Relaxed structures from a DFT study of interstitial Au at the intrinsic stacking fault on (111) in Si (Fd-3m)

They can include metastable forms, forms that only their symmetry keeps from distorting, and reference structures, such as a clean host or a free molecule. Many lattices were held, and may come from another functional. Learned potentials proposed many of the starting structures, and made any amorphous part.

A periodic cell with the fault and a point defect at one site (1 Au and 192 Si atoms, charge +1), relaxed in r2SCAN:
193
Lattice="11.54 -6.6626 0 0 13.3252 0 0 0 25.1684" pbc="T T T"
Si 5.763 -3.326 2.318
Si 9.616 -3.329 2.323
Si 0.002 -0.001 2.323
Si 3.844 0.001 2.324
Si 7.692 0.002 2.326
Si 1.933 3.337 2.312
Si 5.775 3.333 2.321
Si 9.618 3.323 2.318
Si -0.001 6.661 2.325
Si 3.851 6.667 2.321
Si 7.691 6.661 2.325
Si 1.924 9.992 2.327
Si 7.685 -4.436 3.09
Si 5.767 -1.108 3.105
Si 9.613 -1.109 3.107
Si 0.011 2.227 3.086
Si 3.853 2.224 3.096
Si 7.695 2.222 3.109
Si 9.617 5.542 3.09
Si 1.929 5.556 3.096
Si 5.769 5.551 3.109
Si 0.001 8.88 3.105
Si 3.848 8.884 3.11
Si 1.922 12.212 3.107
Si 0.036 2.242 5.433
Si 3.86 2.226 5.446
Si 9.616 5.529 5.439
Si 1.935 5.56 5.446
Si 7.673 8.894 5.439
Si 5.762 -1.105 5.458
Si 9.611 -1.107 5.461
Si 7.695 2.222 5.464
Si 5.764 5.549 5.464
Si 0.002 8.873 5.458
Si 3.849 8.884 5.464
Si 1.924 12.208 5.461
Si 9.632 -5.543 6.104
Si 3.847 -2.222 6.249
Si 7.683 -2.217 6.24
Si 1.946 1.11 6.219
Si 5.772 1.114 6.246
Si 9.616 1.11 6.249
Si 3.841 4.438 6.249
Si 7.687 4.443 6.248
Si 11.539 4.43 6.24
Si 0.011 4.461 6.219
Si 1.927 7.773 6.247
Si 5.768 7.767 6.248
Si 9.543 7.73 8.409
Si 7.596 -2.195 8.595
Si 1.964 1.104 8.565
Si 5.765 1.116 8.6
Si 9.607 1.091 8.603
Si 11.514 4.343 8.595
Si 3.823 4.427 8.605
Si 7.666 4.429 8.603
Si 0.015 4.479 8.565
Si 1.927 7.764 8.601
Si 5.746 7.754 8.603
Si 3.826 11.104 8.603
Si 9.575 -3.207 9.271
Si 0.088 13.226 9.269
Si 3.861 -0.005 9.402
Si 7.674 0.01 9.402
Si 1.895 3.314 9.399
Si 5.745 3.326 9.401
Si 9.573 3.303 9.406
Si 3.831 6.642 9.401
Si 7.673 6.649 9.384
Si 0.004 6.675 9.402
Si 1.923 9.971 9.403
Si 5.724 9.968 9.406
Au 10.459 -5.067 10.597
Si 3.861 -0.005 11.776
Si 7.675 0.01 11.772
Si 1.891 3.311 11.779
Si 5.742 3.324 11.773
Si 9.571 3.303 11.774
Si 3.828 6.64 11.774
Si 7.667 6.646 11.793
Si 0.004 6.676 11.776
Si 1.924 9.97 11.773
Si 5.724 9.967 11.774
Si 9.573 -3.199 11.894
Si 0.093 13.219 11.896
Si 7.597 -2.195 12.584
Si 1.963 1.101 12.617
Si 5.766 1.115 12.579
Si 9.607 1.09 12.579
Si 11.516 4.343 12.584
Si 3.82 4.425 12.573
Si 7.662 4.426 12.577
Si 0.012 4.48 12.616
Si 1.927 7.765 12.579
Si 5.743 7.752 12.577
Si 3.825 11.104 12.579
Si 9.535 7.723 12.775
Si 3.846 4.441 14.946
Si 7.693 4.44 14.95
Si 5.77 7.772 14.95
Si 3.844 -2.219 14.951
Si 7.68 -2.218 14.958
Si 1.944 1.115 14.981
Si 5.774 1.114 14.951
Si 9.617 1.106 14.951
Si 11.537 4.427 14.958
Si 0.015 4.456 14.981
Si 1.929 7.774 14.951
Si 9.639 -5.54 15.095
Si 7.693 0.003 15.742
Si 5.769 3.334 15.739
Si 9.611 3.325 15.742
Si 3.849 6.659 15.739
Si 1.927 9.991 15.742
Si 5.763 9.99 15.743
Si 9.619 -3.295 15.766
Si 0.033 -0.017 15.766
Si 3.862 -0.003 15.752
Si 1.933 3.336 15.758
Si 0.006 6.676 15.751
Si 7.682 6.655 15.758
Si 9.616 -3.317 18.112
Si 0.012 -0.008 18.113
Si 3.854 -0.002 18.101
Si 7.694 0.001 18.095
Si 1.927 3.334 18.105
Si 5.77 3.332 18.092
Si 9.615 3.33 18.095
Si 0.003 6.67 18.101
Si 3.848 6.662 18.092
Si 7.689 6.66 18.108
Si 1.925 9.994 18.095
Si 5.768 9.993 18.095
Si 7.693 -4.439 18.876
Si 1.935 -1.115 18.886
Si 5.775 -1.112 18.879
Si 9.619 -1.099 18.885
Si 0.002 2.222 18.875
Si 3.851 2.221 18.878
Si 7.691 2.221 18.875
Si 5.766 5.55 18.88
Si 9.619 5.55 18.876
Si 1.925 5.556 18.878
Si 0.001 8.889 18.879
Si 3.846 8.881 18.875
Si 7.694 -4.44 21.229
Si 1.928 -1.111 21.234
Si 5.773 -1.111 21.231
Si 9.618 -1.105 21.234
Si 0.001 2.222 21.228
Si 3.85 2.222 21.23
Si 7.693 2.222 21.228
Si 1.925 5.555 21.23
Si 5.771 5.553 21.23
Si 9.619 5.552 21.229
Si 0.001 8.887 21.231
Si 3.847 8.884 21.228
Si 9.618 -5.551 22.008
Si 3.85 -2.222 22.01
Si 7.696 -2.219 22.011
Si 1.925 1.112 22.007
Si 5.772 1.111 22.01
Si 9.618 1.114 22.01
Si 0.002 4.444 22.007
Si 3.849 4.443 22.008
Si 7.695 4.442 22.007
Si 1.924 7.775 22.01
Si 5.771 7.774 22.007
Si 0.003 11.106 22.011
Si 9.617 -5.551 24.361
Si 3.847 -2.22 24.36
Si 7.694 -2.219 24.362
Si 1.925 1.112 24.359
Si 5.771 1.111 24.362
Si 9.617 1.111 24.36
Si 0.001 4.443 24.358
Si 3.851 4.445 24.358
Si 7.696 4.443 24.359
Si 1.924 7.774 24.362
Si 5.772 7.776 24.359
Si 0.002 11.105 24.363
Si 5.769 -3.329 25.137
Si 9.618 -3.329 25.139
Si 0.002 0.001 25.14
Si 3.847 0.001 25.14
Si 7.694 0.002 25.142
Si 1.928 3.335 25.132
Si 5.774 3.333 25.138
Si 9.618 3.33 25.137
Si 0 6.663 25.14
Si 3.85 6.666 25.138
Si 7.694 6.663 25.14
Si 1.925 9.994 25.143

A periodic cell with the fault and a point defect at one site (1 Au and 192 Si atoms, charge +1), relaxed in r2SCAN:
193
Lattice="11.54 -6.6626 0 0 13.3252 0 0 0 25.1684" pbc="T T T"
Au 10.574 -4.997 1.158
Si 3.898 0.026 2.326
Si 7.695 0.018 2.336
Si 9.612 3.312 2.344
Si 5.785 3.351 2.335
Si 0.048 6.694 2.326
Si 3.871 6.665 2.335
Si 7.731 6.684 2.324
Si 1.94 9.986 2.336
Si 5.751 9.999 2.344
Si 9.539 -3.186 2.434
Si 1.954 3.348 2.361
Si 0.087 13.187 2.433
Si 5.792 -1.108 3.133
Si 3.875 2.238 3.135
Si 7.687 2.227 3.135
Si 1.952 5.568 3.135
Si 5.801 5.57 3.121
Si 0.013 8.902 3.133
Si 3.849 8.874 3.135
Si 7.669 -4.421 3.15
Si 2.044 -1.14 3.157
Si 9.652 -0.991 3.158
Si 9.622 5.52 3.15
Si 0.082 2.266 3.289
Si 1.941 -1.115 5.507
Si 5.771 -1.109 5.488
Si 9.621 -1.093 5.507
Si 3.85 2.226 5.489
Si 7.688 2.22 5.49
Si 9.612 5.537 5.502
Si 1.93 5.553 5.489
Si 5.779 5.557 5.48
Si 0.002 8.884 5.488
Si 3.843 8.879 5.49
Si 7.678 8.887 5.502
Si 11.52 -4.453 5.602
Si 3.859 -2.229 6.284
Si 7.695 -2.214 6.272
Si 1.939 1.105 6.291
Si 5.768 1.109 6.275
Si 9.616 1.125 6.284
Si 3.855 4.447 6.268
Si 7.687 4.436 6.28
Si 0.003 4.458 6.291
Si 1.921 7.772 6.275
Si 5.762 7.77 6.28
Si 9.583 7.753 6.293
Si 0.007 11.102 6.272
Si 3.853 -2.224 8.633
Si 7.696 -2.218 8.625
Si 1.932 1.109 8.64
Si 5.771 1.11 8.626
Si 9.617 1.118 8.633
Si 0.003 4.45 8.64
Si 3.852 4.444 8.622
Si 7.692 4.44 8.63
Si 1.923 7.773 8.626
Si 5.768 7.772 8.631
Si 9.609 7.768 8.641
Si 0.005 11.105 8.625
Si 5.776 -3.332 9.415
Si 9.617 -3.33 9.412
Si 0.002 0 9.412
Si 3.853 -0.004 9.419
Si 7.695 0.003 9.412
Si 1.929 3.335 9.411
Si 5.77 3.329 9.413
Si 9.619 3.337 9.415
Si 0 6.67 9.419
Si 3.845 6.663 9.413
Si 7.687 6.658 9.42
Si 1.926 9.993 9.412
Si 5.772 -3.332 11.783
Si 9.616 -3.332 11.782
Si 0 -0.001 11.782
Si 3.848 -0.001 11.786
Si 7.693 0 11.781
Si 1.925 3.332 11.781
Si 5.77 3.33 11.782
Si 9.618 3.333 11.783
Si 0 6.664 11.786
Si 3.846 6.663 11.782
Si 7.691 6.661 11.787
Si 1.924 9.993 11.781
Si 7.694 -2.22 12.57
Si 1.923 1.11 12.567
Si 5.77 1.11 12.572
Si 9.615 1.111 12.569
Si 0 4.441 12.567
Si 3.848 4.442 12.569
Si 7.692 4.44 12.571
Si 1.923 7.773 12.572
Si 5.768 7.773 12.571
Si 9.615 7.772 12.57
Si 0.001 11.104 12.57
Si 3.847 11.102 12.569
Si 7.692 -2.221 14.939
Si 11.539 -2.223 14.936
Si 1.921 1.11 14.936
Si 5.768 1.109 14.941
Si 9.614 1.107 14.937
Si 3.848 4.442 14.937
Si 7.692 4.439 14.939
Si 1.921 7.771 14.941
Si 5.767 7.773 14.939
Si 9.614 7.771 14.941
Si -0.001 11.103 14.939
Si 3.843 11.103 14.937
Si 9.615 -3.332 15.722
Si 3.842 -0.001 15.721
Si 7.691 -0.001 15.724
Si 11.537 -0.004 15.721
Si 1.925 3.332 15.717
Si 5.769 3.33 15.723
Si 9.616 3.328 15.719
Si 3.846 6.662 15.723
Si 7.69 6.66 15.723
Si 11.539 6.661 15.723
Si 1.922 9.992 15.724
Si 5.767 9.994 15.719
Si 9.613 -3.333 18.074
Si 3.838 -0.001 18.072
Si 7.688 -0.002 18.075
Si 11.535 -0.007 18.072
Si 1.928 3.333 18.066
Si 5.769 3.329 18.074
Si 9.614 3.322 18.068
Si 3.845 6.662 18.074
Si 7.685 6.658 18.074
Si 11.537 6.659 18.074
Si 1.92 9.99 18.075
Si 5.761 9.996 18.068
Si 5.761 -1.109 18.849
Si 0.006 2.224 18.84
Si 11.537 2.212 18.849
Si 9.612 5.543 18.842
Si 7.683 8.883 18.842
Si 9.61 -1.113 18.857
Si 3.846 2.22 18.851
Si 7.691 2.219 18.855
Si 5.763 5.548 18.86
Si 1.922 5.552 18.851
Si 3.844 8.882 18.855
Si 1.918 12.21 18.857
Si 5.755 -1.104 21.199
Si 9.607 -1.11 21.211
Si 0.031 2.239 21.19
Si 3.852 2.222 21.204
Si 7.693 2.22 21.209
Si 11.538 2.204 21.2
Si 5.759 5.546 21.216
Si 9.611 5.534 21.192
Si 1.927 5.556 21.204
Si 3.846 8.883 21.209
Si 7.675 8.887 21.192
Si 1.919 12.206 21.211
Si 9.634 -5.542 21.882
Si 7.673 -2.218 21.977
Si 1.936 1.105 21.982
Si 5.771 1.113 21.994
Si 9.612 1.108 21.996
Si 3.836 4.435 22.004
Si 7.685 4.439 21.995
Si 11.533 4.422 21.977
Si 0.002 4.456 21.983
Si 1.926 7.772 21.994
Si 5.764 7.766 21.995
Si 3.843 11.101 21.996
Si 9.535 7.721 24.195
Si 7.57 -2.194 24.326
Si 11.532 -2.19 24.334
Si 1.945 1.088 24.333
Si 5.765 1.117 24.349
Si 11.502 4.32 24.327
Si 7.662 4.424 24.349
Si 1.928 7.765 24.349
Si 5.74 7.755 24.349
Si 9.601 1.09 24.351
Si 3.814 4.422 24.363
Si 3.822 11.1 24.351
Si 0.073 13.179 25.049
Si 9.527 -3.193 25.05
Si 3.862 -0.007 25.14
Si 7.674 0.006 25.148
Si 5.743 3.326 25.149
Si 3.829 6.641 25.149
Si 7.66 6.643 25.123
Si 0.002 6.68 25.14
Si 1.919 9.974 25.148
Si 1.883 3.308 25.16
Si 9.566 3.298 25.158
Si 5.716 9.966 25.158

A periodic cell with the fault and a point defect at one site (1 Au and 192 Si atoms, charge +1), relaxed in r2SCAN:
193
Lattice="11.54 -6.6626 0 0 13.3252 0 0 0 25.1684" pbc="T T T"
Si 9.612 -3.33 2.325
Si 0 0.001 2.326
Si 3.846 -0.002 2.325
Si 7.691 0.001 2.326
Si 11.536 0.002 2.325
Si 1.921 3.332 2.325
Si 5.77 3.332 2.325
Si 9.618 3.333 2.325
Si 3.845 6.662 2.326
Si 7.695 6.665 2.325
Si 1.922 9.991 2.325
Si 5.769 9.99 2.325
Si 7.692 -4.441 3.111
Si 11.536 -4.439 3.103
Si 5.769 -1.114 3.103
Si 9.614 -1.109 3.108
Si 3.846 2.221 3.101
Si 7.695 2.223 3.103
Si 11.539 2.221 3.111
Si 1.919 5.554 3.103
Si 5.772 5.554 3.103
Si 9.617 5.553 3.107
Si 3.845 8.882 3.108
Si 1.922 12.212 3.103
Si 7.692 -4.441 5.466
Si 11.531 -4.439 5.456
Si 5.771 -1.117 5.456
Si 9.61 -1.107 5.462
Si 3.846 2.222 5.453
Si 7.7 2.224 5.456
Si 11.539 2.222 5.466
Si 1.916 5.559 5.456
Si 5.775 5.559 5.456
Si 9.62 5.556 5.462
Si 3.845 8.879 5.462
Si 1.92 12.208 5.456
Si 9.615 -5.55 6.249
Si 7.692 -2.221 6.249
Si 11.535 -2.218 6.239
Si 1.917 1.109 6.215
Si 5.774 1.108 6.214
Si 9.617 1.112 6.249
Si 3.846 4.449 6.214
Si 7.696 4.445 6.238
Si 1.921 7.775 6.249
Si 5.77 7.775 6.249
Si -0.001 11.105 6.249
Si 3.845 11.102 6.238
Si 9.62 -5.547 8.602
Si 7.686 -2.218 8.602
Si 11.486 -2.19 8.591
Si 1.896 1.096 8.561
Si 5.796 1.096 8.561
Si 9.612 1.116 8.602
Si 3.846 4.473 8.56
Si 7.746 4.474 8.591
Si 1.921 7.768 8.602
Si 5.771 7.769 8.602
Si 3.845 11.044 8.59
Si 0.005 11.107 8.602
Si 3.846 -0.052 9.346
Si 1.877 3.359 9.346
Si 5.816 3.359 9.346
Si 9.6 -3.332 9.402
Si 7.698 -0.002 9.401
Si 11.534 0.015 9.402
Si 9.632 3.33 9.402
Si 3.846 6.67 9.401
Si 7.698 6.679 9.402
Si 11.534 6.661 9.401
Si 1.913 9.982 9.402
Si 5.778 9.983 9.402
Au 3.848 2.223 10.589
Si 9.601 -3.333 11.773
Si 3.847 -0.052 11.827
Si 7.699 -0.003 11.774
Si 11.534 0.014 11.773
Si 9.632 3.33 11.773
Si 1.878 3.359 11.827
Si 5.816 3.359 11.828
Si 3.847 6.67 11.774
Si 7.699 6.678 11.773
Si 11.534 6.66 11.774
Si 1.913 9.983 11.773
Si 5.779 9.983 11.773
Si 9.62 -5.548 12.577
Si 7.687 -2.219 12.577
Si 11.487 -2.191 12.588
Si 1.896 1.095 12.619
Si 5.797 1.095 12.619
Si 9.613 1.115 12.577
Si 3.846 4.473 12.62
Si 7.746 4.473 12.588
Si 1.922 7.768 12.577
Si 5.771 7.769 12.577
Si 3.846 11.045 12.588
Si 0.005 11.107 12.577
Si 9.617 -5.552 14.949
Si 7.692 -2.221 14.949
Si 9.616 1.111 14.949
Si 1.923 7.771 14.948
Si 5.77 7.771 14.949
Si 0.001 11.105 14.949
Si 11.535 -2.219 14.958
Si 1.919 1.107 14.984
Si 5.775 1.107 14.984
Si 3.847 4.447 14.984
Si 7.698 4.444 14.958
Si 3.846 11.099 14.958
Si 9.613 -3.333 15.738
Si 3.847 -0.005 15.747
Si 7.702 -0.005 15.748
Si 1.919 3.334 15.747
Si 5.775 3.333 15.747
Si 9.621 3.33 15.738
Si -0.001 6.666 15.738
Si 3.847 6.672 15.748
Si 7.695 6.666 15.738
Si 11.532 6.658 15.748
Si 1.92 9.991 15.738
Si 5.773 9.991 15.738
Si 9.616 -3.333 18.092
Si 3.846 -0.005 18.098
Si 7.696 -0.003 18.098
Si 1.92 3.332 18.098
Si 5.773 3.332 18.098
Si 9.617 3.33 18.092
Si -0.001 6.662 18.092
Si 3.847 6.665 18.098
Si 7.693 6.662 18.092
Si 11.537 6.66 18.098
Si 1.923 9.992 18.091
Si 5.77 9.992 18.092
Si 7.693 -4.443 18.872
Si 11.538 -4.443 18.875
Si 5.772 -1.114 18.875
Si 9.619 -1.113 18.876
Si 3.846 2.219 18.871
Si 7.696 2.219 18.875
Si 9.615 5.55 18.876
Si 1.923 5.554 18.875
Si 5.771 5.553 18.875
Si 0 8.882 18.872
Si 3.847 8.885 18.875
Si 1.921 12.212 18.875
Si 5.77 -1.112 21.228
Si 9.618 -1.113 21.228
Si -0.001 2.22 21.228
Si 3.846 2.22 21.226
Si 7.694 2.22 21.228
Si 1.923 5.551 21.228
Si 5.77 5.551 21.228
Si 9.615 5.55 21.228
Si 0 8.882 21.226
Si 3.846 8.884 21.228
Si 7.693 8.882 21.226
Si 1.923 12.213 21.228
Si 3.846 -2.222 22.009
Si 7.693 -2.222 22.007
Si 1.923 1.109 22.007
Si 5.77 1.109 22.007
Si 9.617 1.109 22.007
Si 0 4.44 22.009
Si 3.847 4.441 22.007
Si 7.693 4.44 22.009
Si 1.923 7.772 22.007
Si 5.77 7.772 22.007
Si 9.616 7.772 22.007
Si -0.001 11.103 22.007
Si 9.616 -5.552 24.36
Si 7.692 -2.222 24.36
Si 11.538 -2.221 24.362
Si 1.923 1.11 24.36
Si 5.769 1.11 24.36
Si 9.616 1.11 24.36
Si 3.846 4.441 24.36
Si 7.693 4.441 24.362
Si 1.922 7.772 24.36
Si 5.77 7.772 24.36
Si 0 11.103 24.36
Si 3.846 11.103 24.362
Si 9.615 -3.331 25.141
Si -0.001 -0.001 25.14
Si 3.846 -0.001 25.14
Si 7.692 -0.001 25.14
Si 11.538 0 25.141
Si 1.922 3.331 25.14
Si 5.77 3.331 25.14
Si 9.617 3.331 25.141
Si 3.846 6.662 25.141
Si 7.694 6.663 25.141
Si 1.923 9.992 25.141
Si 5.769 9.992 25.141

A periodic cell with the fault and a point defect at one site (1 Au and 192 Si atoms, charge +1), relaxed in r2SCAN:
193
Lattice="11.54 -6.6626 0 0 13.3252 0 0 0 25.1684" pbc="T T T"
Si 9.603 -3.325 2.312
Si 3.846 -0.001 2.325
Si 7.685 0.005 2.321
Si 11.537 -0.001 2.324
Si 1.92 3.334 2.323
Si 5.773 3.337 2.317
Si 9.613 3.33 2.326
Si 3.845 6.665 2.326
Si 7.692 6.664 2.324
Si 11.535 6.662 2.324
Si 1.919 9.987 2.318
Si 5.761 9.997 2.321
Si 11.526 -4.435 3.086
Si 5.768 -1.11 3.109
Si 9.607 -1.105 3.096
Si 3.852 2.227 3.089
Si 7.689 2.223 3.109
Si 11.536 2.218 3.104
Si 9.615 5.55 3.107
Si 1.923 5.554 3.107
Si 5.77 5.555 3.104
Si 3.842 8.885 3.109
Si 7.684 8.888 3.095
Si 1.92 12.206 3.09
Si 11.501 -4.42 5.434
Si 9.602 -1.101 5.445
Si 3.864 2.232 5.438
Si 7.677 8.891 5.445
Si 1.922 12.194 5.439
Si 5.772 -1.112 5.463
Si 7.689 2.223 5.464
Si 11.536 2.212 5.458
Si 9.613 5.547 5.461
Si 1.926 5.557 5.461
Si 5.775 5.559 5.458
Si 3.842 8.886 5.464
Si 1.906 1.121 6.105
Si 3.85 -2.219 6.248
Si 7.696 -2.223 6.249
Si 11.526 -2.2 6.219
Si 5.77 1.106 6.248
Si 9.61 1.112 6.246
Si 3.854 4.447 6.24
Si 7.691 4.442 6.249
Si 1.922 7.774 6.249
Si 5.765 7.777 6.246
Si 9.591 7.774 6.218
Si -0.001 11.094 6.24
Si 1.992 1.07 8.41
Si 3.87 -2.231 8.602
Si 7.713 -2.233 8.605
Si 11.52 -2.18 8.564
Si 5.79 1.094 8.602
Si 9.61 1.104 8.6
Si 7.71 4.444 8.602
Si 3.94 4.47 8.595
Si 1.929 7.756 8.602
Si 5.772 7.781 8.6
Si 9.571 7.769 8.563
Si 0.022 11.007 8.596
Si 1.96 3.458 9.27
Si 11.45 6.567 9.264
Si 5.791 -3.334 9.401
Si 9.641 -3.346 9.399
Si 3.863 -0.01 9.384
Si 7.706 -0.018 9.401
Si 11.533 0.016 9.402
Si 5.812 3.308 9.405
Si 9.613 3.311 9.403
Si 3.862 6.675 9.402
Si 7.676 6.66 9.402
Si 1.965 9.968 9.405
Au 1.065 1.603 10.595
Si 5.793 -3.336 11.773
Si 9.644 -3.348 11.779
Si 3.868 -0.012 11.793
Si 7.708 -0.019 11.773
Si 11.533 0.017 11.776
Si 5.812 3.308 11.773
Si 9.612 3.311 11.772
Si 3.862 6.676 11.772
Si 7.676 6.66 11.776
Si 1.965 9.968 11.773
Si 1.962 3.465 11.895
Si 11.445 6.562 11.902
Si 3.874 -2.232 12.577
Si 7.715 -2.234 12.573
Si 11.523 -2.18 12.617
Si 5.793 1.093 12.577
Si 9.61 1.105 12.579
Si 7.71 4.444 12.579
Si 3.939 4.471 12.583
Si 1.93 7.756 12.578
Si 5.771 7.78 12.578
Si 9.572 7.767 12.618
Si 0.02 11.008 12.583
Si 1.999 1.065 12.773
Si 3.843 -2.219 14.949
Si 7.689 -2.219 14.946
Si 5.766 1.112 14.949
Si 11.521 -2.204 14.981
Si 9.607 1.113 14.95
Si 3.856 4.447 14.957
Si 7.692 4.446 14.95
Si 1.919 7.771 14.95
Si 5.762 7.779 14.95
Si 9.591 7.781 14.982
Si 0 11.093 14.957
Si 1.897 1.126 15.094
Si 5.767 -3.326 15.738
Si 7.687 0 15.738
Si 5.773 3.331 15.742
Si 9.61 3.331 15.741
Si 3.843 6.668 15.741
Si 1.926 9.991 15.742
Si 9.603 -3.323 15.758
Si 3.854 -0.004 15.758
Si 11.531 0.016 15.751
Si 1.917 3.37 15.766
Si 11.504 6.649 15.765
Si 7.675 6.662 15.752
Si 5.766 -3.328 18.091
Si 9.608 -3.327 18.105
Si 3.846 -0.001 18.107
Si 7.687 0.001 18.091
Si 11.533 0.009 18.101
Si 1.919 3.348 18.112
Si 5.767 3.332 18.094
Si 9.61 3.333 18.094
Si 3.841 6.665 18.094
Si 7.681 6.663 18.101
Si 11.523 6.656 18.112
Si 1.92 9.994 18.095
Si 11.534 -4.439 18.875
Si 5.769 -1.111 18.879
Si 9.61 -1.105 18.878
Si 3.843 2.225 18.876
Si 7.689 2.22 18.874
Si 11.535 2.228 18.878
Si 9.601 5.549 18.885
Si 1.917 5.566 18.885
Si 5.76 5.552 18.878
Si 3.844 8.886 18.874
Si 7.685 8.885 18.878
Si 1.917 12.214 18.876
Si 11.534 -4.44 21.228
Si 5.764 -1.109 21.23
Si 9.61 -1.106 21.23
Si 3.841 2.224 21.229
Si 7.688 2.222 21.227
Si 11.534 2.225 21.23
Si 1.917 5.559 21.234
Si 5.762 5.553 21.23
Si 9.607 5.552 21.234
Si 3.842 8.885 21.227
Si 7.685 8.885 21.23
Si 1.916 12.216 21.229
Si 7.687 -2.218 22.008
Si 11.534 -2.218 22.006
Si 1.918 1.112 22.008
Si 5.764 1.113 22.007
Si 9.611 1.114 22.01
Si 3.839 4.445 22.01
Si 7.685 4.442 22.009
Si 11.533 4.445 22.011
Si 1.918 7.778 22.009
Si 5.764 7.774 22.01
Si 9.61 7.775 22.007
Si 3.84 11.106 22.007
Si 9.611 -5.55 24.359
Si 7.684 -2.217 24.358
Si 11.534 -2.219 24.358
Si 1.918 1.112 24.361
Si 5.764 1.113 24.358
Si 9.611 1.112 24.362
Si 3.841 4.444 24.362
Si 7.689 4.443 24.36
Si 11.534 4.443 24.362
Si 1.919 7.774 24.36
Si 5.765 7.775 24.362
Si 3.84 11.106 24.358
Si 9.608 -3.327 25.132
Si 3.842 0.001 25.14
Si 7.686 0.004 25.138
Si 11.536 0.001 25.14
Si 1.918 3.334 25.139
Si 5.767 3.335 25.136
Si 9.611 3.332 25.142
Si 3.842 6.665 25.142
Si 7.689 6.664 25.14
Si 11.534 6.664 25.14
Si 1.918 9.993 25.137
Si 5.762 9.997 25.138
